Relaxed point defects in Li3MgAl7ZnTe8Sb4 (P1)

Each is one defect in a periodic cell, named by the atoms that it adds and removes. Nearby atoms may have rearranged, and its site needn't be the most stable one. Unless it was free, the lattice is the bulk crystal's, which may come from another functional.

Mg in place of one Te atom (Al14Li6Mg3Sb8Te15Zn2, charge +2), relaxed in r2SCAN+rVV10:
48
Lattice="-8.6227 -0.0005 7.1721 8.6242 -0.0066 7.174 2.1654 11.4946 -0.0055" pbc="T T T"
Sb 2.221 5.136 2.38
Te 0.045 8.897 2.544
Te 0.166 1.253 2.611
Mg 2.662 9.835 2.906
Al 4.36 6.69 2.963
Al 0.034 6.33 3.308
Al 2.285 2.652 3.426
Zn -2.107 2.777 3.351
Li -2.302 10.095 3.611
Li -1.804 0.172 4.338
Sb 4.388 6.463 5.769
Te 2.235 10.049 5.945
Te -2.02 2.522 6.034
Te -6.48 2.59 6.003
Sb -4.23 6.306 6.03
Sb 0.038 6.319 5.988
Te 6.602 2.637 6.078
Te 2.173 2.657 6.063
Te 6.558 10.129 6.125
Te -2.216 9.992 6.423
Al 6.48 5.138 6.83
Al -2.085 5.017 6.934
Al -6.432 5.077 6.875
Al 2.286 5.189 6.858
Al 0.09 8.757 7.039
Al 4.397 8.794 7.005
Al 8.697 8.771 7.045
Li 0.106 1.17 7.083
Li 8.669 1.21 7.056
Mg -4.278 1.299 7.089
Mg 4.41 1.329 7.062
Al -4.274 8.485 7.605
Sb 6.487 5.155 9.53
Sb -2.133 5.144 9.582
Sb 2.269 5.087 9.568
Te 4.284 8.876 9.603
Te 0.144 8.881 9.653
Te 0.061 1.295 9.783
Te 4.409 1.217 9.86
Te -4.228 1.303 9.853
Al 0.069 6.366 10.413
Al 2.197 2.586 10.519
Al 4.373 6.413 10.493
Li -2.056 10.153 10.522
Zn -2.044 2.713 10.608
Li 2.252 10.267 10.83
Sb 0.053 6.356 13.12
Te 2.363 9.976 13.676

Mg in place of one Te atom (Al14Li6Mg3Sb8Te15Zn2, charge +4), relaxed in r2SCAN+rVV10:
48
Lattice="-8.6227 -0.0005 7.1721 8.6242 -0.0066 7.174 2.1654 11.4946 -0.0055" pbc="T T T"
Sb 2.123 5.14 2.454
Te 0.361 8.933 2.555
Te 0.115 1.213 2.686
Zn -1.967 2.706 3.333
Al -0.128 6.411 3.278
Al 2.176 2.597 3.427
Al 4.452 5.847 3.47
Li 0.417 11.486 4.308
Mg 2.209 7.918 4.521
Al -4.2 8.988 5.877
Te -2.012 2.681 6.021
Te 6.641 2.682 6.028
Sb -4.204 6.374 5.98
Sb 0.042 6.429 6.013
Te -6.457 2.742 6.053
Te 2.21 2.701 6.06
Sb 4.402 6.501 6.095
Te -1.912 10.3 6.066
Te 2.266 10.122 6.281
Te 6.62 10.198 6.345
Al 6.622 5.117 6.893
Al -6.398 5.218 6.926
Al -2.098 5.104 6.955
Al 2.212 5.158 6.95
Li 0.089 1.428 7.122
Mg -4.246 1.491 7.112
Mg 4.454 1.468 7.137
Al 8.886 8.877 7.056
Li 8.715 1.482 7.22
Al 0.043 8.83 7.172
Al 4.478 8.946 7.265
Sb 6.469 5.072 9.53
Sb -1.979 5 9.603
Sb 2.149 5.065 9.602
Te -0.226 8.911 9.735
Te 0.117 1.228 9.766
Te -4.274 1.32 9.857
Te 4.41 1.322 9.887
Te 4.206 8.806 9.889
Li 6.544 10.108 10.375
Al 4.329 6.231 10.48
Al 0.057 6.428 10.506
Zn -2.002 2.541 10.565
Al 2.175 2.579 10.573
Li 1.952 10.231 10.682
Li -2.377 10.263 10.743
Sb 0.093 6.469 13.18
Te 2.28 10.367 13.407

Mg in place of one Te atom (Al14Li6Mg3Sb8Te15Zn2, charge -2), loosely relaxed in r2SCAN+rVV10:
48
Lattice="-8.6227 -0.0005 7.1721 8.6242 -0.0066 7.174 2.1654 11.4946 -0.0055" pbc="T T T"
Sb 2.273 5.042 2.423
Te 0.344 8.843 2.506
Te 0.009 1.138 2.647
Al 4.223 6.963 2.913
Al 2.155 2.551 3.329
Al 0.101 6.306 3.304
Mg 3.176 9.748 3.311
Zn -2.044 2.729 3.361
Li 0.277 11.387 4.384
Sb 4.373 6.364 5.81
Te -6.439 2.642 6.048
Te 2.163 2.635 6.014
Sb 0.059 6.37 6.007
Sb -4.232 6.599 6.037
Te -1.869 10.217 5.97
Te 6.597 2.645 6.063
Te -2.02 2.666 6.057
Te 6.576 10.066 6.125
Te 2.285 10.139 6.194
Al 6.473 5.139 6.922
Al -6.32 5.187 6.909
Al -2.172 5.18 6.942
Al 2.27 5.161 6.904
Mg 4.398 1.282 6.995
Al 4.413 8.709 7.017
Al 0.103 8.838 7.029
Al 8.825 8.818 7.006
Li 8.66 1.173 7.063
Mg -4.199 1.291 7.062
Li 0.072 1.296 7.145
Al -4.099 8.779 7.987
Sb 2.157 5.042 9.579
Sb 6.527 5.119 9.586
Sb -2.289 5.181 9.612
Te 4.283 8.769 9.614
Te -0.104 8.849 9.655
Te -4.272 1.223 9.844
Te 0.014 1.261 9.835
Te 4.364 1.273 9.797
Li -2.559 9.973 10.268
Al -0.056 6.314 10.446
Li 6.537 9.998 10.386
Al 2.145 2.562 10.556
Zn -2.129 2.75 10.555
Al 4.336 6.282 10.553
Li 2.146 10.137 10.731
Sb 0.059 6.342 13.166
Te 2.374 10.035 13.49

Mg in place of one Te atom (Al14Li6Mg3Sb8Te15Zn2, charge -4), loosely relaxed in r2SCAN+rVV10:
48
Lattice="-8.6227 -0.0005 7.1721 8.6242 -0.0066 7.174 2.1654 11.4946 -0.0055" pbc="T T T"
Te 4.239 8.859 2.531
Sb 2.15 5.124 2.565
Te 0.002 8.9 2.595
Te -0.001 1.334 2.694
Al -0.044 6.453 3.417
Al 2.104 2.626 3.514
Zn -2.148 2.729 3.478
Al 4.318 6.385 3.543
Li -2.178 10.153 3.513
Li 2.117 10.231 3.647
Mg 6.336 10.123 4.723
Te -6.549 2.66 6.118
Sb -4.357 6.398 6.12
Sb 0.015 6.393 6.111
Te 2.245 2.579 6.155
Te 6.389 2.606 6.22
Te -2.04 2.72 6.165
Sb 4.325 6.579 6.213
Sb 8.545 6.614 6.196
Te -2.118 10.099 6.293
Te 2.507 10.174 6.341
Mg -4.276 1.368 7.016
Al 2.229 5.124 6.965
Al 6.449 5.135 6.958
Al -6.601 5.205 7.016
Al -4.579 8.932 7.007
Al 0.315 8.912 7.033
Al 7.735 9.375 7.024
Mg 4.361 0.543 7.053
Li 0.066 1.276 7.136
Li 8.552 1.253 7.123
Al -2.172 5.203 7.093
Al 5.11 9.223 7.121
Li -2.17 10.133 8.957
Sb 2.129 5.122 9.694
Sb 6.459 5.123 9.673
Te 0.046 8.863 9.707
Te -4.328 1.306 9.842
Sb -2.186 5.094 9.76
Te 4.264 8.87 9.814
Te 0.001 1.317 9.865
Te 4.293 1.316 9.928
Al 2.132 2.628 10.626
Al 4.319 6.406 10.593
Al -0.041 6.374 10.693
Zn -2.095 2.674 10.772
Li 2.165 10.228 10.826
Te 1.849 10.155 13.508

Mg in place of one Te atom (Al14Li6Mg3Sb8Te15Zn2, charge +1, atomic moments summing to 0.4 μB), relaxed in r2SCAN+rVV10:
48
Lattice="-8.6227 -0.0005 7.1721 8.6242 -0.0066 7.174 2.1654 11.4946 -0.0055" pbc="T T T"
Sb 2.244 5.102 2.43
Te 0.187 8.873 2.47
Te 0.155 1.132 2.656
Mg 2.927 9.512 2.948
Al 0.057 6.321 3.31
Al 4.286 6.711 3.253
Al 2.243 2.595 3.403
Zn -2.039 2.728 3.371
Li -2.17 10.081 3.381
Li -1.865 0.063 4.43
Sb 0.051 6.324 5.999
Sb 4.393 6.347 5.961
Te 2.288 10.025 5.989
Te -1.995 2.613 6.065
Te 2.179 2.635 6.058
Te 6.617 2.616 6.081
Te -6.439 2.655 6.053
Sb -4.229 6.49 6.077
Te 6.527 10.085 6.084
Te -2.047 10.136 6.171
Al 2.247 5.138 6.944
Al 6.523 5.088 6.929
Al -6.382 5.166 6.918
Mg 4.416 1.293 7.038
Al -2.125 5.12 6.974
Al 0.111 8.771 7.004
Al 8.737 8.811 6.966
Li 0.109 1.185 7.083
Li 8.694 1.236 7.098
Mg -4.22 1.344 7.102
Al 4.412 8.742 7.054
Al -4.284 8.89 7.422
Sb 2.229 5.082 9.634
Sb 6.501 5.128 9.601
Sb -2.232 5.178 9.635
Te 0.02 8.854 9.618
Te 4.282 8.867 9.641
Te 0.041 1.349 9.777
Te 4.406 1.26 9.842
Te -4.249 1.224 9.87
Al 0.008 6.338 10.442
Li -2.34 9.958 10.36
Al 4.364 6.396 10.543
Al 2.188 2.586 10.566
Zn -2.098 2.729 10.6
Li 2.149 10.264 10.624
Sb 0.05 6.353 13.152
Te 2.247 10.127 13.362

Mg in place of one Te atom (Al14Li6Mg3Sb8Te15Zn2, charge +3, atomic moments summing to 0.3 μB), loosely relaxed in r2SCAN+rVV10:
48
Lattice="-8.6227 -0.0005 7.1721 8.6242 -0.0066 7.174 2.1654 11.4946 -0.0055" pbc="T T T"
Sb 2.184 5.118 2.484
Te 0.224 8.916 2.52
Te 0.109 1.191 2.715
Al -0.052 6.364 3.281
Al 2.176 2.599 3.438
Zn -1.965 2.702 3.382
Al 4.418 6.342 3.368
Mg 2.434 8.219 4.157
Li 0.403 11.449 4.325
Al -4.202 8.954 5.849
Sb -4.184 6.348 5.997
Sb 0.106 6.416 5.993
Te 6.65 2.648 6.058
Te -6.452 2.732 6.073
Te -2.003 2.68 6.067
Te 2.2 2.671 6.078
Sb 4.427 6.409 6.108
Te -1.913 10.283 6.089
Te 2.284 10.096 6.282
Te 6.584 10.158 6.309
Al 6.612 5.09 6.93
Al -2.031 5.139 6.982
Al 2.243 5.138 6.961
Al -6.39 5.214 6.971
Al 8.846 8.848 7.024
Li 0.095 1.374 7.132
Mg 4.447 1.423 7.127
Mg -4.239 1.488 7.145
Li 8.731 1.441 7.235
Al 0.071 8.793 7.153
Al 4.477 8.828 7.251
Sb -2.092 5.081 9.638
Sb 2.145 5.061 9.617
Sb 6.495 5.067 9.571
Te -0.203 8.9 9.723
Te 0.068 1.281 9.794
Te -4.281 1.289 9.888
Te 4.4 1.326 9.892
Te 4.184 8.792 9.895
Li 6.474 10.14 10.416
Al 4.335 6.212 10.499
Al 0.025 6.399 10.499
Zn -2.057 2.63 10.589
Al 2.161 2.583 10.589
Li -2.428 10.181 10.683
Li 1.955 10.264 10.673
Sb 0.094 6.425 13.181
Te 2.271 10.328 13.411

Mg in place of one Te atom (Al14Li6Mg3Sb8Te15Zn2, charge -1, atomic moments summing to 0.3 μB), relaxed in r2SCAN+rVV10:
48
Lattice="-8.6227 -0.0005 7.1721 8.6242 -0.0066 7.174 2.1654 11.4946 -0.0055" pbc="T T T"
Sb 2.249 5.049 2.433
Te 0.253 8.85 2.479
Te 0.049 1.133 2.653
Al 4.214 6.889 3.076
Mg 3.016 9.603 3.155
Al 0.078 6.305 3.314
Al 2.177 2.556 3.358
Zn -2.045 2.727 3.37
Li 0.275 11.417 4.393
Sb 4.391 6.343 5.873
Te 2.174 2.632 6.034
Sb 0.066 6.357 6.013
Te -1.863 10.214 5.987
Te -6.436 2.643 6.055
Te 6.608 2.626 6.068
Te -2.001 2.654 6.065
Sb -4.219 6.565 6.081
Te 2.323 10.084 6.103
Te 6.566 10.063 6.091
Al 6.498 5.11 6.934
Al -6.337 5.175 6.92
Al 2.27 5.15 6.928
Mg 4.408 1.275 7.004
Al -2.144 5.158 6.964
Al 4.437 8.707 7.035
Al 0.138 8.826 7.015
Al 8.808 8.814 6.974
Li 0.089 1.245 7.116
Li 8.67 1.178 7.069
Mg -4.194 1.311 7.076
Al -4.05 8.872 7.806
Sb 2.184 5.077 9.615
Sb 6.502 5.127 9.604
Sb -2.283 5.195 9.628
Te 4.261 8.821 9.628
Te -0.08 8.868 9.638
Te 0.016 1.302 9.812
Te 4.368 1.282 9.808
Te -4.272 1.215 9.855
Li -2.562 9.939 10.224
Al -0.042 6.336 10.444
Li 6.493 10.048 10.426
Al 2.151 2.583 10.563
Zn -2.129 2.751 10.567
Al 4.345 6.349 10.575
Li 2.124 10.193 10.711
Sb 0.062 6.34 13.162
Te 2.353 10.051 13.453

Mg in place of one Te atom (Al14Li6Mg3Sb8Te15Zn2, charge -3, atomic moments summing to 0.3 μB), loosely relaxed in r2SCAN+rVV10:
48
Lattice="-8.6227 -0.0005 7.1721 8.6242 -0.0066 7.174 2.1654 11.4946 -0.0055" pbc="T T T"
Sb 2.136 5.138 2.553
Te 0.002 8.9 2.621
Te 4.271 8.884 2.592
Te 0.014 1.325 2.686
Zn -2.151 2.697 3.436
Al -0.06 6.443 3.419
Al 2.103 2.637 3.511
Al 4.323 6.379 3.513
Li -2.185 10.155 3.532
Li 2.125 10.242 3.667
Mg 6.347 10.154 4.742
Te -6.545 2.703 6.088
Te -2.054 2.702 6.127
Sb -4.34 6.426 6.123
Sb -0.002 6.409 6.115
Te 2.255 2.618 6.153
Te 6.424 2.574 6.211
Sb 4.34 6.55 6.187
Sb 8.523 6.565 6.18
Te -2.136 10.138 6.301
Te 2.467 10.141 6.367
Mg 4.369 0.613 6.949
Mg -4.292 1.41 7.04
Al 6.433 5.095 6.971
Al -6.571 5.237 7.009
Al 2.216 5.161 6.98
Li 8.598 1.239 7.118
Li 0.063 1.272 7.115
Al -2.176 5.176 7.071
Al -4.544 8.947 7.052
Al 0.259 8.92 7.066
Al 7.786 9.239 7.087
Al 5.048 9.146 7.159
Li -2.168 10.189 8.958
Sb -2.181 5.09 9.742
Sb 2.136 5.135 9.696
Sb 6.448 5.11 9.674
Te 0.002 1.311 9.849
Te 4.29 1.287 9.836
Te 0.023 8.888 9.758
Te 4.251 8.877 9.828
Te -4.322 1.327 9.851
Al 2.137 2.62 10.58
Al 4.323 6.41 10.596
Al -0.047 6.375 10.672
Zn -2.077 2.678 10.76
Li 2.159 10.246 10.862
Te 1.862 10.124 13.554

Mg in place of one Sb atom (Al14Li6Mg3Sb7Te16Zn2, charge +1), relaxed in r2SCAN+rVV10:
48
Lattice="-8.6227 -0.0005 7.1721 8.6242 -0.0066 7.174 2.1654 11.4946 -0.0055" pbc="T T T"
Te -0.015 8.623 2.251
Te 4.301 8.866 2.541
Te 0.081 1.241 2.626
Sb 2.175 5.047 2.58
Zn -2.031 2.664 3.346
Li -2.073 10.105 3.33
Al 2.172 2.565 3.438
Al 4.26 6.403 3.405
Li 2.012 10.101 3.404
Al 0.03 6.364 3.472
Mg 6.813 7.825 4.903
Te -2.049 2.668 6.06
Te 2.097 2.68 6.104
Te -6.599 2.832 6.149
Sb -4.22 6.362 6.063
Sb 4.305 6.528 6.111
Te 6.634 2.978 6.217
Sb -0.013 6.438 6.157
Te -2.289 10.227 6.196
Te 1.94 10.229 6.233
Te 6.27 10.268 6.231
Li 8.552 1.131 7.042
Al -2.136 5.084 7.019
Al 2.181 5.159 6.977
Al 6.704 5.573 6.958
Al 9.042 7.375 7.047
Mg -4.327 1.492 7.07
Mg 4.413 1.524 7.106
Al -6.513 5.388 7.073
Al -4.409 8.796 7.055
Al -0.156 8.925 7.115
Al 4.12 9.012 7.098
Li -0.016 1.304 7.222
Sb 6.566 5.116 9.62
Sb -2.17 5.105 9.745
Sb 2.346 5.08 9.67
Te 4.245 8.925 9.714
Te -0.055 8.947 9.826
Te 0.058 1.316 9.929
Te 4.352 1.316 9.887
Te -4.182 1.464 9.853
Al 0.092 6.355 9.886
Al 4.476 6.46 10.534
Al 2.18 2.605 10.681
Li -2.409 10.496 10.667
Zn -1.981 2.716 10.789
Li 2.198 10.238 10.807
Te 1.865 9.663 13.421

Mg in place of one Sb atom (Al14Li6Mg3Sb7Te16Zn2, charge +3), relaxed in r2SCAN+rVV10:
48
Lattice="-8.6227 -0.0005 7.1721 8.6242 -0.0066 7.174 2.1654 11.4946 -0.0055" pbc="T T T"
Li 0.067 1.162 0.205
Te 0.025 9.011 2.404
Sb 2.281 5.209 2.461
Te 4.383 8.767 2.497
Te 0.052 1.33 2.876
Al 4.71 6.258 3.235
Zn -2.085 2.77 3.31
Al 0.082 6.565 3.265
Li -2.179 10.167 3.437
Al 2.097 2.78 3.511
Li 2.225 10.13 3.494
Sb 4.372 6.387 5.948
Sb -4.514 6.548 5.959
Sb 0.113 6.53 5.97
Te -6.631 2.672 6.133
Te 6.439 10.222 6.109
Te 2.147 2.687 6.152
Al -2.213 5.391 6.152
Te -2.167 10.184 6.199
Te 2.124 10.192 6.216
Te -2.094 2.837 6.289
Te 6.548 2.594 6.613
Al 2.199 5.175 6.945
Li 0.017 1.272 7.032
Mg -4.349 1.381 6.989
Al -6.554 5.16 6.962
Al 4.289 8.861 6.979
Al 8.614 8.887 6.965
Al 6.435 5.202 7.099
Al -4.383 8.948 7.077
Al 0.007 8.913 7.122
Mg 4.242 1.272 7.317
Mg -2.07 3.836 9.101
Sb 2 5.206 9.623
Te 4.258 8.975 9.589
Sb 6.461 5.245 9.75
Te -0.126 8.795 9.715
Te -0.1 1.63 9.786
Te -4.206 1.706 9.837
Te 4.284 1.378 10.083
Al 4.205 6.531 10.442
Al -0.387 6.287 10.454
Li 2.074 10.26 10.532
Li -2.204 10.384 10.484
Al 2.143 2.774 10.672
Zn -2.091 1.901 11.391
Sb -0.098 6.391 13.154
Te 2.128 10.232 13.307

Mg in place of one Sb atom (Al14Li6Mg3Sb7Te16Zn2, charge +5), relaxed in r2SCAN+rVV10:
48
Lattice="-8.6227 -0.0005 7.1721 8.6242 -0.0066 7.174 2.1654 11.4946 -0.0055" pbc="T T T"
Li 0.066 1.114 0.171
Sb 2.203 5.113 2.447
Te 4.436 8.946 2.516
Te 0.116 9.082 2.523
Te -0.011 1.418 2.828
Al 0.085 6.628 3.271
Li 2.292 10.309 3.525
Al 2.11 2.664 3.55
Zn -2.078 2.778 3.612
Al 3.852 6.764 3.63
Al -2.149 5.105 5.449
Sb 0.083 6.396 5.939
Sb -4.418 6.382 6.036
Sb 8.445 6.49 6.123
Te -2.164 9.899 6.107
Te 2.214 2.609 6.167
Te -6.549 2.658 6.228
Sb 4.271 6.42 6.196
Te 2.14 10.118 6.22
Te 6.622 2.546 6.308
Te 6.431 10.214 6.259
Te -2.019 2.697 6.426
Mg -4.271 1.046 6.677
Al -6.657 5.217 6.911
Al 6.387 5.026 6.984
Al 2.111 5.075 6.988
Li 0.147 1.168 7.132
Al -4.391 8.825 7.091
Al 0.056 8.784 7.075
Al 8.64 8.975 7.115
Al 4.272 8.905 7.18
Mg 4.376 1.312 7.349
Mg -4.173 3.903 7.853
Te -4.278 1.621 9.664
Sb 2.164 5.065 9.662
Sb 6.525 5.239 9.727
Te -0.184 8.886 9.672
Te 0.078 1.366 9.81
Te 4.229 8.977 9.769
Te 4.372 1.416 10.131
Al 4.276 6.498 10.471
Li 6.465 10.195 10.543
Li 2.022 10.252 10.589
Al 2.134 2.635 10.739
Al 0.445 6.691 10.739
Li -2.163 10.47 10.713
Zn -2.047 2.137 10.952
Te 2.171 10.137 13.316

Mg in place of one Sb atom (Al14Li6Mg3Sb7Te16Zn2, charge -1), loosely relaxed in r2SCAN+rVV10:
48
Lattice="-8.6227 -0.0005 7.1721 8.6242 -0.0066 7.174 2.1654 11.4946 -0.0055" pbc="T T T"
Mg 0.416 4.287 1.348
Al 2.85 5.563 2.522
Te 3.929 8.274 2.484
Sb -2.048 5.289 2.554
Te -0.084 9.012 2.576
Te 0.357 1.819 2.685
Li 2.228 10.313 3.293
Al 0.366 6.486 3.359
Al 2.696 3.119 3.52
Zn -2.031 2.874 3.55
Li -2.259 10.276 3.569
Sb 4.381 6.45 5.902
Sb -4.039 6.488 5.903
Te -6.348 2.799 6.126
Sb 0.103 6.417 6.08
Te -1.965 2.654 6.176
Te 6.696 2.723 6.173
Te 2.279 2.761 6.152
Te 2.148 10.201 6.173
Te 6.462 10.173 6.211
Te -2.188 10.215 6.354
Al 6.435 5.228 7.029
Al -6.131 5.371 7.009
Li 8.796 1.276 7.13
Mg 4.477 1.388 7.143
Al -2.017 5.125 7.108
Al 2.325 5.267 7.06
Al -4.382 8.803 7.137
Al 4.263 8.81 7.072
Al 0.038 8.857 7.116
Al 8.624 8.858 7.143
Li 0.171 1.298 7.173
Mg -4.179 1.421 7.269
Sb -2.503 5.109 9.719
Sb 2.102 5.177 9.715
Te -0.113 8.854 9.74
Te 4.227 8.99 9.68
Te 0.177 1.318 9.892
Te 4.478 1.404 9.935
Te -4.175 1.22 10.025
Al 4.305 6.502 10.444
Al -0.243 6.309 10.509
Zn -1.943 2.735 10.576
Al 2.262 2.685 10.614
Li -2.493 9.924 10.576
Li 2.044 10.219 10.691
Sb 0.093 6.407 13.243
Te 2.145 10.178 13.432

Mg in place of one Sb atom (Al14Li6Mg3Sb7Te16Zn2, charge -3), loosely relaxed in r2SCAN+rVV10:
48
Lattice="-8.6227 -0.0005 7.1721 8.6242 -0.0066 7.174 2.1654 11.4946 -0.0055" pbc="T T T"
Sb 2.184 5.14 2.324
Te 4.411 8.801 2.536
Te 0.094 8.851 2.532
Te 0.041 1.321 2.683
Al 2.122 2.748 3.395
Al 4.324 6.275 3.391
Al 0.098 6.354 3.404
Li -2.109 10.121 3.442
Li 2.265 10.191 3.448
Zn -2.084 2.712 3.474
Mg 7.038 7.527 5.238
Te -6.568 2.858 6.045
Te 6.523 2.648 6.13
Te -2.124 2.673 6.141
Te 2.061 2.699 6.069
Sb -4.628 6.306 6.099
Sb 4.431 6.329 6.119
Sb -0.111 6.395 6.09
Te 2.152 10.113 6.226
Te -2.115 10.183 6.242
Te 6.404 10.212 6.27
Al 2.118 5.212 6.943
Mg -4.441 1.459 7.038
Al -2.354 5.194 6.989
Al 6.903 5.192 6.982
Al -4.269 8.742 7.046
Li -0.027 1.27 7.117
Li 8.702 1.349 7.119
Mg 4.289 1.44 7.124
Al 9.04 8.368 7.108
Al 0.018 8.825 7.143
Al 4.285 8.818 7.12
Sb 2.283 5.017 9.582
Sb -2.06 5.11 9.669
Sb 6.553 5.11 9.665
Te 4.301 8.826 9.735
Te 0.018 1.262 9.812
Te -4.326 1.387 9.84
Te 0.059 8.797 9.77
Te 4.339 1.273 9.891
Al 2.137 2.555 10.648
Zn -2.083 2.696 10.633
Al 4.404 6.325 10.617
Li -2.139 10.295 10.622
Al 0.194 6.221 10.703
Li 2.188 10.201 10.759
Al 0.665 5.984 13.325
Te 2.252 10.19 13.503

Mg in place of one Sb atom (Al14Li6Mg3Sb7Te16Zn2, charge +2, atomic moments summing to 0.4 μB), relaxed in r2SCAN+rVV10:
48
Lattice="-8.6227 -0.0005 7.1721 8.6242 -0.0066 7.174 2.1654 11.4946 -0.0055" pbc="T T T"
Li 0.062 1.201 0.186
Te 0.009 8.988 2.405
Sb 2.158 5.19 2.47
Te 4.355 8.737 2.512
Te 0.023 1.289 2.872
Al 4.615 6.144 3.125
Zn -2.087 2.76 3.334
Al 0.033 6.546 3.29
Al 2.067 2.752 3.495
Li 2.217 10.096 3.496
Li -2.181 10.157 3.45
Sb 4.359 6.391 5.888
Sb 0.119 6.536 5.997
Sb -4.518 6.559 5.988
Te -6.605 2.688 6.126
Te 2.14 2.696 6.143
Te 6.439 10.214 6.12
Al -2.214 5.417 6.205
Te -2.168 10.204 6.218
Te 2.123 10.207 6.227
Te -2.088 2.866 6.33
Te 6.543 2.63 6.563
Mg -4.335 1.41 7.036
Al -6.592 5.178 6.974
Al 2.237 5.188 6.957
Al 4.28 8.84 6.969
Al 8.619 8.865 6.958
Li 0.016 1.297 7.054
Al 6.427 5.24 7.07
Al 0.007 8.924 7.146
Al -4.385 8.963 7.106
Mg 4.25 1.285 7.293
Mg -2.044 4.105 9.187
Sb 2.137 5.195 9.63
Te 4.269 8.959 9.586
Sb 6.465 5.228 9.738
Te -0.089 8.773 9.728
Te -0.085 1.618 9.793
Te -4.253 1.634 9.861
Te 4.296 1.348 10.065
Al -0.277 6.19 10.355
Al 4.262 6.52 10.47
Li -2.203 10.315 10.49
Li 2.082 10.256 10.538
Al 2.163 2.759 10.658
Zn -2.109 2.006 11.316
Sb -0.095 6.392 13.101
Te 2.126 10.243 13.321

Mg in place of one Sb atom (Al14Li6Mg3Sb7Te16Zn2, charge +4, atomic moments summing to 0.3 μB), relaxed in r2SCAN+rVV10:
48
Lattice="-8.6227 -0.0005 7.1721 8.6242 -0.0066 7.174 2.1654 11.4946 -0.0055" pbc="T T T"
Li 0.022 1.141 0.184
Sb 2.121 5.136 2.474
Te 4.299 8.814 2.53
Te 0 9.121 2.494
Sb -2.086 5.229 2.586
Te -0.037 1.337 2.855
Al 4.381 6.343 3.317
Al 0.082 6.682 3.291
Zn -2.11 2.744 3.546
Al 2.036 2.695 3.533
Li 2.213 10.203 3.55
Al -2.13 5.163 5.497
Sb 4.35 6.373 6.015
Sb 0.103 6.452 5.953
Sb -4.406 6.4 6.062
Sb 8.548 6.446 6.14
Te -6.631 2.623 6.151
Te 2.145 2.631 6.157
Te -2.154 10.031 6.171
Te 2.155 10.142 6.243
Te 6.45 10.196 6.178
Te 6.574 2.567 6.366
Te -2.088 2.747 6.424
Mg -4.367 1.2 6.876
Al 2.181 5.121 6.923
Al -6.572 5.109 6.962
Al 6.417 5.078 7.017
Li 0.055 1.221 7.101
Al 0.049 8.834 7.097
Al 4.301 8.838 7.058
Al -4.36 8.855 7.111
Al 8.653 8.955 7.079
Mg 4.305 1.292 7.293
Mg -3.711 4.26 8.345
Sb 2.154 5.066 9.617
Te -4.3 1.686 9.736
Te -0.202 8.897 9.702
Te 4.221 8.89 9.671
Te 0.019 1.355 9.783
Te 4.323 1.398 10.066
Al 4.27 6.446 10.49
Li 2.067 10.229 10.589
Li 6.358 10.209 10.604
Li -2.307 10.408 10.602
Al 2.092 2.625 10.69
Al 0.426 6.671 10.733
Zn -2.037 2.155 11.023
Te 2.187 10.161 13.327

Mg in place of one Sb atom (Al14Li6Mg3Sb7Te16Zn2, charge -2, atomic moments summing to 0.4 μB), loosely relaxed in r2SCAN+rVV10:
48
Lattice="-8.6227 -0.0005 7.1721 8.6242 -0.0066 7.174 2.1654 11.4946 -0.0055" pbc="T T T"
Mg 0.441 4.064 1.476
Te 4.121 8.523 2.5
Sb -1.999 5.284 2.567
Al 2.804 5.492 2.572
Te -0.019 8.985 2.556
Te 0.232 1.532 2.717
Al 0.441 6.446 3.348
Al 2.517 3.023 3.448
Li 2.26 10.263 3.358
Zn -2.02 2.835 3.517
Li -2.201 10.26 3.498
Sb 4.377 6.436 5.894
Sb -4.109 6.521 5.952
Te -6.368 2.812 6.138
Te 2.237 2.752 6.13
Sb 0.08 6.428 6.077
Te -1.979 2.696 6.166
Te 6.69 2.741 6.18
Te 2.175 10.203 6.204
Te 6.481 10.186 6.22
Te -2.13 10.245 6.272
Al 2.303 5.267 7.049
Al 6.458 5.259 7.045
Li 8.771 1.232 7.126
Mg 4.455 1.411 7.122
Al -2.066 5.174 7.11
Al -6.205 5.394 7.114
Al 4.288 8.792 7.068
Al 0.053 8.867 7.113
Al 8.659 8.868 7.12
Li 0.142 1.321 7.174
Mg -4.183 1.43 7.237
Al -4.32 8.887 7.161
Sb -2.553 5.169 9.727
Sb 2.087 5.184 9.712
Te -0.074 8.879 9.729
Te 4.275 8.937 9.681
Te 0.129 1.337 9.892
Te 4.435 1.418 9.918
Te -4.192 1.257 9.998
Al -0.26 6.329 10.503
Al 4.317 6.443 10.484
Al 2.221 2.695 10.626
Zn -1.981 2.793 10.575
Li -2.415 10.042 10.564
Li 2.1 10.215 10.647
Sb 0.082 6.423 13.229
Te 2.171 10.179 13.377

Zn in place of one Te atom (Al14Li6Mg2Sb8Te15Zn3, charge +4), relaxed in r2SCAN+rVV10:
48
Lattice="-8.6227 -0.0005 7.1721 8.6242 -0.0066 7.174 2.1654 11.4946 -0.0055" pbc="T T T"
Sb 2.199 5.116 2.337
Te 0.034 8.924 2.385
Te 4.212 8.944 2.428
Te -0.015 1.422 2.559
Al 4.328 6.452 3.167
Al 2.141 2.652 3.313
Al 0.096 6.328 3.337
Li 2.211 10.417 3.431
Zn -2.116 2.504 3.592
Sb 4.341 6.402 5.869
Te -6.49 2.699 6.017
Te 1.98 2.736 5.958
Te 6.639 2.831 5.978
Sb -4.29 6.486 5.979
Sb -0.037 6.508 5.982
Te -2.165 10.279 6.039
Te 1.998 10.341 6.117
Te -2.085 2.703 6.15
Al -6.441 5.176 6.842
Al 2.118 5.212 6.838
Al -2.161 5.192 6.917
Al 6.523 5.252 6.926
Al 3.551 8.56 7.032
Al -4.233 8.941 6.993
Al -0.092 8.958 6.989
Mg -4.299 1.423 7.145
Li 8.618 1.457 7.104
Al 9.385 8.603 7.073
Li 0.008 1.385 7.198
Mg 4.339 2.194 7.163
Zn 6.415 7.619 9.244
Sb 2.098 5.097 9.515
Te 4.155 8.884 9.547
Sb 6.481 5.05 9.617
Sb -2.164 5.155 9.556
Te -0.003 8.962 9.599
Te -0.022 1.344 9.824
Te 4.298 1.449 9.764
Te -4.301 1.324 9.914
Al -0.032 6.463 10.331
Zn -2.135 2.755 10.496
Al 4.21 6.289 10.511
Li -2.218 10.203 10.493
Li 6.36 10.395 10.462
Al 2.07 2.648 10.554
Li 2.022 10.35 10.66
Sb 0.027 6.447 13.035
Te 2.327 10.361 13.319
